Relaxed structures: amorphous SiO2/HfO2 with an oxide layer of 75% W and 25% Th

Each slab has the added oxide between SiO2 below and HfO2 above. Learned potentials melted, quenched and relaxed it. DFT then relaxed only its middle, for up to 12 steps.

A slab (Hf24O118Si24Th2W6), relaxed in r2SCAN:
174
Lattice="10.5 0 0 0 10.5 0 0 0 31" pbc="T T F"
O 6.931 1.698 5.438
O 6.355 4.455 5.668
O 7.755 9.486 5.662
O 8.863 3.273 5.787
O 6.727 7.056 5.937
O 9.401 7.14 6.025
Si 7.271 3.165 6.082
Si 6.895 0.259 6.24
O 5.298 10.439 6.242
O 0.881 2.665 6.275
Si 8.002 7.991 6.324
O 4.234 6.1 6.352
Si 5.842 5.8 6.483
O 1.516 6.285 6.491
O 3.029 1.208 6.86
Si 10.006 3.238 6.924
O 3.01 3.944 6.882
Si 10.464 6.344 7.031
Si 2.876 5.554 7.076
Si 2.219 2.569 7.194
Si 4.367 0.51 7.445
O 10.113 4.796 7.37
O 7.133 3.147 7.695
O 7.339 0.576 7.798
O 8.03 8.326 7.909
O 6.109 5.636 8.07
O 9.803 2.257 8.243
O 5.075 1.674 8.348
O 4.183 9.731 8.408
O 10.271 7.116 8.455
Si 6.678 1.872 8.565
O 2.779 5.827 8.676
O 1.797 2.549 8.774
Si 8.895 7.682 9.114
O 1.01 0.159 9.168
Si 0.492 1.727 9.266
O 8.235 6.197 9.416
Si 6.751 5.662 9.574
Si 2.811 6.981 9.832
O 4.241 7.737 9.883
O 1.706 8.186 9.873
Si 4.549 9.329 9.946
O 6.776 1.734 10.149
O 6.678 4.172 10.165
Si 1.701 9.744 10.359
O 8.607 8.441 10.473
O 6.097 9.585 10.486
O 8.722 0.349 10.735
O 3.289 10.05 10.75
O 0.134 1.981 10.834
O 6.125 6.466 10.885
Si 7.672 9.64 11.082
Si 6.552 2.938 11.166
O 2.65 6.098 11.162
O 0.713 10.051 11.618
Si 10.02 0.693 11.664
O 5.007 2.986 11.817
O 7.66 2.74 12.296
O 0.278 6.205 12.323
Si 6.145 6.239 12.472
Si 1.868 6.038 12.561
O 7.746 9.607 12.681
O 7.106 5.044 12.918
O 2.255 4.403 12.963
O 4.702 5.58 13.01
W 4.017 3.929 13.076
O 9.564 0.921 13.201
O 6.361 7.53 13.368
Si 7.966 3.791 13.507
O 9.523 4.304 13.538
O 2.469 7.101 13.612
Si 9.985 5.86 13.723
O 8.761 6.859 13.977
W 8.245 0.037 14.348
O 6.794 0.878 14.402
O 4.301 3.271 14.596
Si 7.399 7.442 14.647
O 0.512 8.907 14.658
O 0.661 5.886 14.818
O 7.731 3.235 14.947
O 7.816 8.91 15.196
W 1.548 7.69 15.261
O 6.609 6.573 15.753
O 9.136 0.733 15.855
O 1.696 2.749 16.023
O 2.979 8.464 15.991
Th 9.615 3.397 16.264
O 8.955 5.402 16.287
O 0.791 7.286 16.904
O 2.946 0.519 17.326
O 4.293 6.329 17.466
W 2.258 2.107 17.566
W 6.056 6.447 17.578
O 5.701 8.454 17.64
Hf 9.749 6.38 17.766
Hf 9.191 0.55 17.936
O 8.244 2.61 17.858
O 3.665 3.205 17.989
O 0.412 1.947 18.087
O 7.864 7.283 18.14
O 6.577 4.837 18.165
O 10.49 4.537 18.262
Th 3.604 8.718 18.28
O 10.412 9.551 18.254
O 7.474 10.345 18.359
Hf 7.036 8.761 19.402
O 5.687 7.033 19.584
O 2.072 7.441 19.623
Hf 7.372 2.984 19.684
O 9.874 6.923 19.686
O 5.594 1.759 19.762
O 2.161 2.37 19.77
O 5.185 9.795 19.809
O 2.204 10.004 19.794
O 9.143 1.583 19.888
Hf 0.13 3.24 19.968
Hf 4.133 3.275 19.989
Hf 0.439 8.784 20.01
O 8.869 9.173 20.368
O 8.777 4.202 20.468
O 5.943 4.188 20.602
O 3.591 5.015 20.69
O 0.693 4.867 21.058
W 5.427 0.502 21.259
Hf 2.063 0.799 21.302
Hf 5.516 6.049 21.278
Hf 9.334 5.992 21.313
Hf 2.172 6.309 21.259
Hf 8.875 0.357 21.458
O 6.911 9.925 21.541
O 0.359 10.169 21.532
O 7.437 6.832 21.644
O 7.291 1.902 21.682
O 3.973 2.141 21.702
O 0.462 2.187 21.757
O 3.931 7.253 21.844
O 0.414 7.386 21.842
O 3.921 10.255 21.862
O 2.147 0.885 23.433
O 5.65 0.885 23.433
O 9.146 0.879 23.43
O 2.142 6.134 23.431
O 5.648 6.136 23.428
O 9.151 6.129 23.429
O 2.148 3.41 23.622
O 5.647 3.411 23.619
O 9.147 3.405 23.625
O 2.148 8.66 23.623
O 5.647 8.662 23.62
O 9.149 8.656 23.622
Hf 0.398 2.291 23.914
Hf 3.897 2.294 23.914
Hf 7.396 2.292 23.915
Hf 0.397 7.54 23.915
Hf 3.896 7.546 23.912
Hf 7.397 7.543 23.91
Hf 2.147 4.878 25.013
Hf 5.648 4.879 25.01
Hf 9.148 4.877 25.014
Hf 2.148 10.127 25.015
Hf 5.649 10.128 25.014
Hf 9.148 10.125 25.014
O 0.395 0.917 25.385
O 3.898 0.919 25.385
O 7.398 0.919 25.389
O 0.399 3.726 25.44
O 3.898 3.729 25.44
O 7.394 3.729 25.44
O 0.395 6.167 25.39
O 3.896 6.169 25.381
O 7.397 6.17 25.381
O 0.398 8.976 25.441
O 3.899 8.977 25.441
O 7.396 8.977 25.437

A slab (Hf24O118Si24Th2W6), relaxed in r2SCAN:
174
Lattice="10.5 0 0 0 10.5 0 0 0 31" pbc="T T F"
O 0.493 5.216 5.465
O 2.573 7.153 5.652
O 10.473 7.84 5.907
O 10.097 2.412 6.068
Si 1.056 6.641 6.09
O 5.292 7.533 6.172
O 3.752 9.564 6.204
O 7.954 8.522 6.317
Si 0.107 3.94 6.456
O 7.368 5.939 6.532
Si 3.743 7.962 6.505
O 5.491 1.182 6.671
Si 6.806 7.455 6.788
O 10.063 10.273 6.794
O 2.925 1.389 6.943
Si 9.496 8.738 6.86
Si 4.159 0.345 7.096
O 8.011 1.134 7.204
Si 9.605 1.288 7.176
O 1.523 3.655 7.16
O 6.892 3.44 7.325
O 9.396 4.462 7.394
Si 6.64 1.864 7.602
Si 7.82 4.749 7.557
O 1.114 6.364 7.682
Si 2.595 2.684 7.834
O 3.295 7.754 8.069
O 3.906 3.559 8.153
O 6.683 7.696 8.399
O 9.544 8.254 8.421
O 5.128 5.672 8.621
O 4.412 10.347 8.633
O 10.08 1.79 8.67
Si 2.109 6.927 8.814
O 7.615 5.301 9.076
O 6.284 1.548 9.167
O 2.072 2.208 9.27
Si 4.027 4.717 9.274
Si 6.416 6.373 9.284
O 2.712 5.61 9.532
Si 5.297 0.43 9.837
Si 0.505 2.431 9.82
O 1.327 7.853 9.824
Si 10.224 8.05 9.926
O 10.375 3.923 10.171
O 9.598 6.625 10.477
O 5.854 9.631 10.648
O 4.3 3.989 10.703
O 4.422 1.328 10.809
O 6.395 7.012 10.756
O 10.26 9.354 10.929
O 0.387 1.49 11.089
Si 9.639 5.092 11.085
Si 5.549 8.238 11.42
O 4.054 7.634 11.617
Si 4.552 2.687 11.66
O 8.185 4.609 11.697
Si 0.371 0.09 11.88
O 6.084 2.927 12.194
O 0.144 5.252 12.35
O 1.891 0.027 12.548
Si 6.883 4.279 12.627
O 3.459 2.33 12.827
O 5.742 5.418 12.775
O 9.705 0.299 12.959
O 5.935 8.347 13.033
O 2.67 5.358 13.115
O 4.597 0.04 13.208
Hf 4.197 6.555 13.296
Si 3.126 0.789 13.371
W 1.032 4.885 13.921
O 0.915 3.195 14.041
Si 5.803 9.723 13.967
O 7.286 10.379 13.952
O 7.37 4.14 14.212
Si 8.896 10.277 14.24
O 9.39 8.765 14.541
O 7.697 6.753 14.614
O 3.018 7.656 14.686
O 10.213 5.69 14.923
O 2.806 0.735 14.964
O 5.137 6.127 15.294
W 6.773 5.438 15.429
O 5.269 9.398 15.442
O 9.388 0.678 15.488
O 2.167 5.307 15.596
Hf 9.269 7.3 15.773
O 3.784 3.373 15.99
O 6.026 1.412 16.31
W 2.483 7.105 16.299
O 0.79 7.558 16.442
O 6.254 4.015 16.571
O 0.918 3.418 16.747
Th 4.02 0.165 16.771
Th 0.266 1.188 17.032
O 7.876 5.917 16.958
O 8.419 8.717 17.116
W 2.633 3.857 17.152
O 1.704 10.022 17.333
O 3.349 8.261 17.417
O 8.359 2.316 17.629
W 6.624 2.521 17.583
O 2.602 1.932 17.724
O 2.885 5.746 17.735
O 9.286 0.138 18.679
O 5.42 1.76 18.825
W 8.18 9.234 18.813
O 6.552 9.966 18.935
O 3.647 3.818 18.998
O 6.596 3.987 19.074
O 6.133 7.136 19.077
Hf 7.513 5.773 19.206
O 1.004 7.309 19.21
O 8.79 7.432 19.201
Hf 2.099 9.143 19.218
O 1.073 0.59 19.425
O 1.246 3.865 19.431
O 3.619 10.491 19.564
Hf 2.51 2.081 19.791
Hf 2.476 5.724 19.788
O 3.359 7.679 20.049
O 9.158 5.396 20.431
O 9.207 2.195 20.54
Hf 5.368 0.49 20.614
Hf 5.258 3.736 20.669
Hf 10.219 7.353 20.721
O 8.922 9.258 20.692
Hf 10.131 0.476 20.802
Hf 10.284 3.794 20.829
Hf 5.147 7.27 20.797
O 4.008 5.417 20.988
O 3.982 2.132 21.068
O 1.019 9.101 21.117
O 6.498 5.58 21.165
O 1.148 2.12 21.342
O 6.457 2.1 21.274
O 1.075 5.709 21.288
O 5.956 9.11 21.273
O 5.185 0.363 22.898
O 10.435 0.36 22.894
O 5.185 3.867 22.901
O 10.436 3.861 22.89
O 5.184 7.363 22.901
O 10.434 7.36 22.891
O 2.465 0.359 23.098
O 7.714 0.359 23.084
O 2.466 3.858 23.094
O 7.715 3.859 23.086
O 2.465 7.361 23.096
O 7.711 7.357 23.092
Hf 1.352 2.109 23.38
Hf 6.6 2.109 23.376
Hf 1.352 5.609 23.376
Hf 6.597 5.607 23.383
Hf 1.351 9.108 23.379
Hf 6.6 9.109 23.378
Hf 3.939 0.359 24.486
Hf 9.185 0.357 24.476
Hf 3.937 3.859 24.487
Hf 9.188 3.857 24.475
Hf 3.937 7.359 24.488
Hf 9.188 7.356 24.477
O 10.483 5.606 24.847
O 2.792 2.109 24.912
O 5.235 2.112 24.852
O 8.041 2.107 24.899
O 10.483 2.112 24.85
O 2.792 5.61 24.907
O 5.234 5.61 24.862
O 8.042 5.605 24.905
O 2.793 9.11 24.911
O 5.236 9.112 24.857
O 8.043 9.11 24.9
O 10.484 9.105 24.851

A slab (Hf24O118Si24Th2W6), relaxed in r2SCAN:
174
Lattice="10.5 0 0 0 10.5 0 0 0 31" pbc="T T F"
O 1.396 0.926 5.444
O 4.021 1.155 5.486
O 2.792 8.955 5.491
O 6.609 2.054 5.639
O 0.823 3.657 5.749
Si 2.76 0.124 5.904
O 9.337 1.757 5.891
O 4.261 6.503 5.941
O 4.731 3.863 6.014
Si 0.438 2.083 6.134
Si 5.057 2.26 6.172
O 1.676 6.366 6.338
Si 2.963 7.455 6.322
Si 7.914 2.068 6.644
O 9.622 5.495 6.551
Si 0.707 5.04 6.688
Si 5.08 5.308 6.739
O 6.716 5.609 6.752
O 8.079 3.522 7.348
Si 8.201 5.135 7.321
O 2.84 0.066 7.523
O 0.707 1.94 7.716
O 7.493 1.018 7.835
O 5.08 1.998 7.785
O 3.342 8.028 7.799
O 5.368 9.921 8.098
O 1.086 4.467 8.2
O 4.499 5.243 8.268
Si 3.788 9.513 8.292
Si 6.01 0.874 8.514
O 8.447 5.785 8.778
Si 0.792 3.009 8.919
O 9.828 2.829 9.502
Si 4.941 5.566 9.767
O 3.321 9.617 9.838
O 5.381 7.154 9.956
O 5.907 1.031 10.114
O 1.905 3.05 10.112
O 6.318 4.754 10.085
Si 7.83 5.33 10.267
O 3.694 5.05 10.648
O 8.24 1.371 10.933
O 7.005 9.312 10.852
Si 9.224 2.649 10.964
Si 6.45 7.791 11.037
O 7.716 6.744 11.108
Si 6.94 0.429 11.213
Si 2.829 3.798 11.242
O 8.568 4.155 11.154
Si 2.829 9.652 11.366
O 1.337 10.346 11.525
O 3.783 2.703 11.906
O 10.442 2.251 11.964
O 2.913 8.122 11.987
O 3.938 10.38 12.269
O 5.631 7.693 12.435
O 1.971 4.397 12.539
Si 0.569 0.861 12.583
O 6.682 0.638 12.808
O 9.612 0.155 13.035
Si 4.094 7.588 12.962
O 3.835 6.027 13.279
O 1.645 1.187 13.732
Th 3.934 1.498 13.684
O 7.71 5.194 13.704
Si 2.505 5.272 13.793
O 9.786 7.759 13.87
O 7.613 8.952 13.882
O 5.578 3.211 14.055
W 8.14 0.122 14.179
O 8.259 2.179 14.323
O 1.396 6.317 14.314
O 4.117 8.286 14.426
Hf 8.024 6.992 14.492
W 7.204 3.638 14.555
Si 0.235 7.167 14.997
O 2.946 4.491 15.166
O 9.319 10.354 15.525
O 6.407 7.283 15.587
O 6.791 0.282 15.689
O 9.536 6.29 15.848
Si 4.868 7.767 15.779
O 3.883 1.788 16.034
O 7.129 4.024 16.218
O 0.716 8.053 16.276
O 4.049 6.559 16.473
O 4.872 9.169 16.599
Si 3.187 5.195 16.65
O 1.53 2.977 17.09
O 1.783 5.602 17.377
Th 0.023 10.076 17.359
W 6.311 10.124 17.383
W 2.91 2.059 17.506
O 4.061 4.094 17.542
O 9.35 2.03 17.64
O 2.143 0.455 17.654
Hf 0.001 6.445 17.815
O 8.082 10.159 17.988
O 5.396 0.847 18.222
O 9.215 4.806 18.23
O 9.55 8.124 18.441
O 6.134 8.66 18.648
O 7.012 3.039 18.785
W 8.831 3.157 18.84
O 1.47 8.713 18.827
Hf 5.194 3.907 19.325
O 3.186 2.52 19.405
O 10.261 0.272 19.68
O 6.348 5.409 19.722
O 0.508 5.866 19.787
O 0.038 3.044 19.854
Hf 8.744 9.297 19.988
O 3.537 5.045 20.06
O 3.494 7.933 20.07
O 3.368 10.341 20.116
Hf 1.72 4.14 20.253
Hf 5.165 9.203 20.278
O 6.964 10.275 20.355
W 1.907 9.003 20.502
O 8.481 2.379 20.741
O 0.031 8.62 20.927
O 5.283 2.497 20.955
O 8.363 7.593 20.986
Hf 10.408 1.437 21.31
Hf 3.497 1.433 21.371
Hf 6.979 6.183 21.426
Hf 6.94 1.321 21.527
Hf 3.689 6.459 21.495
Hf 10.348 6.675 21.515
O 5.494 7.676 21.499
O 1.783 2.534 21.58
O 1.633 0.001 21.818
O 1.924 7.657 21.821
O 1.679 5.207 21.949
O 5.122 0.108 21.975
O 8.823 0.146 21.956
O 8.797 5.294 21.954
O 5.229 5.194 22.065
O 3.492 1.203 23.601
O 6.982 1.203 23.602
O 10.482 1.203 23.599
O 3.49 6.452 23.6
O 6.984 6.453 23.6
O 10.486 6.454 23.599
O 3.488 3.922 23.79
O 6.99 3.923 23.792
O 10.486 3.923 23.788
O 3.486 9.173 23.799
O 6.98 9.172 23.801
O 10.482 9.174 23.802
Hf 1.738 5.037 24.077
Hf 5.239 5.04 24.077
Hf 8.738 5.037 24.078
Hf 1.734 10.285 24.083
Hf 5.234 10.29 24.088
Hf 8.731 10.286 24.085
Hf 3.486 2.451 25.184
Hf 6.986 2.452 25.186
Hf 10.484 2.45 25.182
Hf 3.484 7.698 25.188
Hf 6.981 7.697 25.189
Hf 10.483 7.697 25.188
O 1.734 1.151 25.555
O 5.235 1.155 25.565
O 8.731 1.152 25.558
O 1.735 3.593 25.602
O 5.237 3.597 25.603
O 8.739 3.595 25.608
O 1.734 6.398 25.555
O 5.235 6.4 25.559
O 8.735 6.4 25.557
O 1.734 8.84 25.611
O 5.231 8.844 25.617
O 8.73 8.841 25.613

A slab (Hf24O118Si24Th2W6), relaxed in r2SCAN:
174
Lattice="10.5 0 0 0 10.5 0 0 0 30" pbc="T T F"
O 1.267 0.123 5.011
O 0.49 7.967 5.116
O 6.557 0.323 5.206
O 2.345 2.781 5.183
O 3.813 0.568 5.323
O 9.202 10.196 5.252
O 9.549 5.747 5.504
Si 2.338 1.19 5.641
O 5.148 8.707 5.612
Si 0.176 9.542 5.583
O 1.743 5.409 5.669
O 7.135 4.186 5.829
O 4.388 4.452 5.896
Si 0.481 6.482 5.902
O 7.004 6.656 5.925
Si 5.132 10.328 5.869
Si 2.765 4.144 6.038
Si 7.849 10.387 6.137
Si 8.097 5.47 6.205
Si 6.256 7.944 6.544
Si 5.749 4.013 6.72
O 7.51 8.94 6.807
O 1.971 1.234 7.224
O 0.181 9.492 7.198
O 5.652 2.505 7.274
O 7.8 0.941 7.398
O 5.297 0.058 7.494
O 0.517 6.892 7.476
O 2.685 3.723 7.609
O 8.501 5.274 7.78
O 5.387 7.601 7.874
Si 6.307 1.23 8.046
O 5.978 4.854 8.11
Si 0.326 8.301 8.266
Si 2.272 2.344 8.354
Si 7.37 4.981 8.93
O 3.492 1.608 9.228
O 9.491 8.364 9.253
O 1.463 8.74 9.279
Si 4.782 7.61 9.351
O 1.21 2.739 9.508
O 3.923 8.956 9.463
O 6.321 1.554 9.553
O 3.818 6.302 9.59
O 7.415 3.7 9.901
O 7.511 6.165 9.981
O 7.613 9.973 10.348
O 1.457 5.255 10.406
Si 2.598 8.968 10.38
O 5.748 7.776 10.643
Si 8.925 9.027 10.63
O 9.726 3.642 10.695
Si 0.813 3.783 10.685
Si 3.799 1.11 10.766
Si 6.761 0.739 10.851
Si 2.802 6.088 10.853
O 2.698 10.424 11.09
Si 8.257 3.281 11.21
Si 7.006 6.997 11.258
O 2.496 7.63 11.349
O 5.236 0.493 11.39
O 3.628 2.516 11.55
O 7.819 1.749 11.601
O 8.277 7.91 11.645
O 9.969 9.819 11.561
O 3.508 5.173 11.989
O 1.141 3.419 12.246
Si 3.937 3.721 12.581
O 8.064 4.121 12.58
O 6.528 6.203 12.573
O 5.519 3.775 12.892
O 1.409 0.925 13.173
Si 6.741 4.758 13.249
Th 9.906 10.248 13.727
W 1.342 2.539 13.9
O 3.171 3.311 13.937
O 7.638 0.134 14.145
O 10.166 2.137 14.585
O 0.142 8.377 14.779
O 6.887 4.884 14.857
O 1.139 4.488 15.064
O 5.425 9.053 15.173
O 2.049 1.893 15.526
O 8.115 8.138 15.518
W 6.38 10.431 15.458
O 5.218 1.333 15.61
O 9.835 10.182 16.183
W 9.609 8.251 16.323
O 4.843 4.069 16.574
O 10.182 6.466 16.639
Hf 3.706 2.199 16.692
W 6.497 4.735 16.685
W 0.956 5.038 16.732
Th 0.279 1.563 17.118
O 7.583 3.417 17.122
O 2.289 6.226 17.144
O 6.987 6.414 17.146
O 7.161 10.346 17.062
O 10.225 3.755 17.237
O 2.724 0.531 17.383
O 2.26 3.525 17.423
O 9.007 8.408 18.249
O 8.965 1.592 18.782
O 3.947 2.317 18.766
O 6.287 4.819 18.834
O 1.234 8.288 18.793
O 0.312 10.472 18.767
O 3.71 8.507 18.871
O 6.484 1.59 19.031
O 1.146 5.021 18.993
Hf 2.37 10.075 19.045
O 3.654 5.027 19.076
O 8.796 5.102 19.105
Hf 7.696 6.837 19.108
O 6.53 8.605 19.111
Hf 7.598 10.378 19.111
Hf 2.561 6.819 19.191
O 1.376 2.03 19.274
Hf 7.843 3.294 19.284
W 2.553 3.534 19.467
Hf 10.409 8.636 20.294
Hf 10.293 1.312 20.447
O 3.925 10.492 20.387
Hf 5.118 1.638 20.486
Hf 5.154 5.111 20.514
Hf 10.285 5.168 20.519
O 9.223 7.034 20.53
Hf 5.047 8.666 20.452
O 9.041 10.176 20.599
O 9.409 3.226 20.657
O 4.042 6.856 20.701
O 6.563 6.686 20.842
O 3.9 3.359 20.886
O 6.544 3.366 20.939
O 1.264 6.831 20.892
O 6.412 10.398 20.914
O 1.465 3.731 20.989
O 1.264 10.254 20.968
O 0.129 1.603 22.591
O 5.376 1.609 22.596
O 0.121 5.107 22.595
O 5.373 5.103 22.581
O 0.122 8.598 22.596
O 5.376 8.599 22.59
O 2.654 1.601 22.79
O 7.902 1.605 22.784
O 2.647 5.103 22.783
O 7.9 5.106 22.794
O 2.651 8.601 22.784
O 7.901 8.607 22.797
Hf 1.537 3.352 23.074
Hf 6.786 3.356 23.075
Hf 1.532 6.852 23.078
Hf 6.788 6.854 23.075
Hf 1.538 10.351 23.076
Hf 6.789 10.355 23.08
Hf 4.122 1.603 24.179
Hf 9.373 1.605 24.173
Hf 4.123 5.102 24.166
Hf 9.371 5.104 24.182
Hf 4.122 8.6 24.172
Hf 9.374 8.604 24.183
O 0.166 3.356 24.546
O 5.416 3.359 24.547
O 5.415 6.849 24.542
O 0.167 10.354 24.546
O 5.415 10.352 24.547
O 2.975 3.354 24.6
O 8.224 3.353 24.603
O 0.165 6.855 24.556
O 2.975 6.852 24.599
O 8.223 6.855 24.608
O 2.975 10.351 24.603
O 8.226 10.361 24.608

A slab (Hf24O118Si24Th2W6), relaxed in r2SCAN:
174
Lattice="10.5 0 0 0 10.5 0 0 0 31" pbc="T T F"
O 7.506 3.908 5.344
O 5.923 6.235 5.534
O 10.264 2.8 5.621
Si 8.931 3.667 6.13
Si 6.281 4.722 6.105
O 4.933 3.802 6.177
O 3.517 6.931 6.163
O 5.306 8.948 6.176
O 1.143 0.468 6.252
O 2.437 2.69 6.258
O 9.44 5.187 6.44
Si 5.055 7.336 6.399
O 4.754 1.205 6.469
Si 0.943 2.064 6.537
O 1.452 8.335 6.658
Si 3.985 2.627 6.806
O 1.377 5.684 6.982
Si 4.836 10.209 7.134
Si 2.263 7.018 7.166
Si 1.723 9.815 7.236
O 8.547 2.899 7.513
O 6.855 5.044 7.594
O 3.308 9.922 7.561
Si 10.419 5.594 7.661
O 5.298 7.05 7.986
O 0.447 2.175 8.106
O 3.798 2.827 8.411
O 10.167 6.987 8.438
O 5.816 10.239 8.44
Si 6.586 6.3 8.579
O 7.691 7.498 8.644
Si 9.658 3 8.691
O 2.628 7.058 8.746
O 1.031 9.946 8.658
O 10.247 4.505 8.844
Si 9.068 7.429 9.527
O 5.965 2.237 9.621
Si 5.692 0.623 9.814
Si 4.331 2.506 9.872
O 6.159 5.702 10.021
O 9.224 2.285 10.063
Si 0.592 9.602 10.113
O 4.098 0.884 10.199
O 9.667 8.802 10.169
Si 2.653 7.178 10.391
O 8.874 6.341 10.698
O 1.753 8.592 10.766
O 3.719 3.499 10.93
O 0.464 0.435 10.977
O 4.218 7.213 10.955
O 6.467 0.154 11.162
Si 10.241 1.875 11.276
O 0.812 3.028 11.443
O 1.893 6.174 11.413
Si 5.534 6.333 11.382
O 6.792 7.096 12.118
Si 8.253 6.274 12.214
O 5.182 5.084 12.431
O 6.175 2.506 12.492
Si 6.163 0.87 12.618
O 9.376 1.688 12.63
Th 2.332 4.039 12.556
O 7.77 4.737 12.585
Si 6.357 4.031 13.012
Th 0.806 8.18 13.132
O 9.666 9.598 13.108
O 4.765 0.32 13.203
O 9.413 6.808 13.182
O 2.179 9.918 13.347
O 2.815 2.082 13.468
O 7.341 0.393 13.632
Si 8.961 0.448 13.562
Si 3.236 0.567 13.725
O 3.007 7.288 14.057
O 0.434 4.132 14.251
O 6.181 3.982 14.617
O 9.468 0.739 15.121
O 2.957 4.748 15.1
O 3.374 0.378 15.415
O 0.051 8.438 15.446
W 3.534 6.359 15.47
O 5.315 6.321 15.831
O 8.645 3.954 15.866
W 10.418 4.123 15.924
Hf 6.862 4.934 16.192
O 8.164 6.556 16.247
O 0.311 6.022 16.388
O 0.571 2.653 16.551
W 9.556 7.615 16.638
O 2.649 7.082 16.848
W 9.192 0.334 16.89
O 8.381 9.133 16.929
W 3.9 0.492 17.137
O 5.593 0.621 17.225
O 8.14 1.522 17.516
O 3.24 1.89 18.031
O 6.603 4.242 17.975
O 0.085 10.441 17.966
O 2.984 4.732 18.053
O 3.458 9.553 18.125
Hf 1.518 6.02 18.23
O 0.015 4.633 18.324
O 10.243 7.747 18.325
Hf 3.042 3.363 19.435
O 2.079 7.481 19.672
O 1.239 2.475 19.783
O 5.184 5.78 19.84
O 8.771 0.25 19.858
O 5.003 2.837 19.899
O 8.511 2.865 19.944
Hf 6.818 3.924 19.905
Hf 10.149 9.39 19.898
O 5.388 9.451 20.038
O 8.386 5.401 20.062
Hf 3.302 9.089 20.105
O 1.562 10.144 20.14
Hf 10.217 3.923 20.164
O 1.651 4.999 20.21
O 8.135 8.404 20.296
Si 6.704 9.001 20.86
O 10.395 7.676 21.189
Hf 1.422 1.257 21.436
Hf 8.558 1.369 21.442
Hf 1.567 6.503 21.448
Hf 4.94 1.46 21.498
O 3.161 2.398 21.525
W 4.969 6.205 21.52
Hf 8.597 6.686 21.456
O 6.737 2.334 21.646
O 3.688 7.603 21.555
O 6.423 7.592 21.706
O 10.277 2.449 21.79
O 3.468 10.373 21.807
O 3.509 5.122 21.945
O 6.513 5.069 21.908
O 10.278 5.26 21.901
O 6.914 10.238 21.92
O 10.252 10.346 21.914
O 1.553 1.019 23.588
O 5.053 1.023 23.588
O 8.554 1.018 23.589
O 1.552 6.266 23.572
O 5.049 6.27 23.572
O 8.556 6.267 23.575
O 1.553 3.737 23.773
O 5.054 3.741 23.775
O 8.557 3.737 23.771
O 1.552 8.992 23.779
O 5.054 8.995 23.783
O 8.552 8.991 23.779
Hf 3.303 4.853 24.054
Hf 6.806 4.853 24.052
Hf 10.305 4.853 24.054
Hf 3.303 10.105 24.07
Hf 6.804 10.107 24.073
Hf 10.303 10.105 24.071
Hf 1.553 2.268 25.171
Hf 5.055 2.271 25.17
Hf 8.555 2.271 25.17
Hf 1.552 7.512 25.161
Hf 5.052 7.513 25.161
Hf 8.553 7.515 25.163
O 3.304 0.971 25.546
O 6.804 0.973 25.547
O 10.306 0.972 25.547
O 3.301 6.216 25.529
O 6.801 6.218 25.525
O 10.306 6.217 25.531
O 3.302 3.414 25.587
O 6.806 3.416 25.585
O 10.303 3.415 25.589
O 3.301 8.657 25.591
O 6.803 8.659 25.594
O 10.301 8.659 25.593
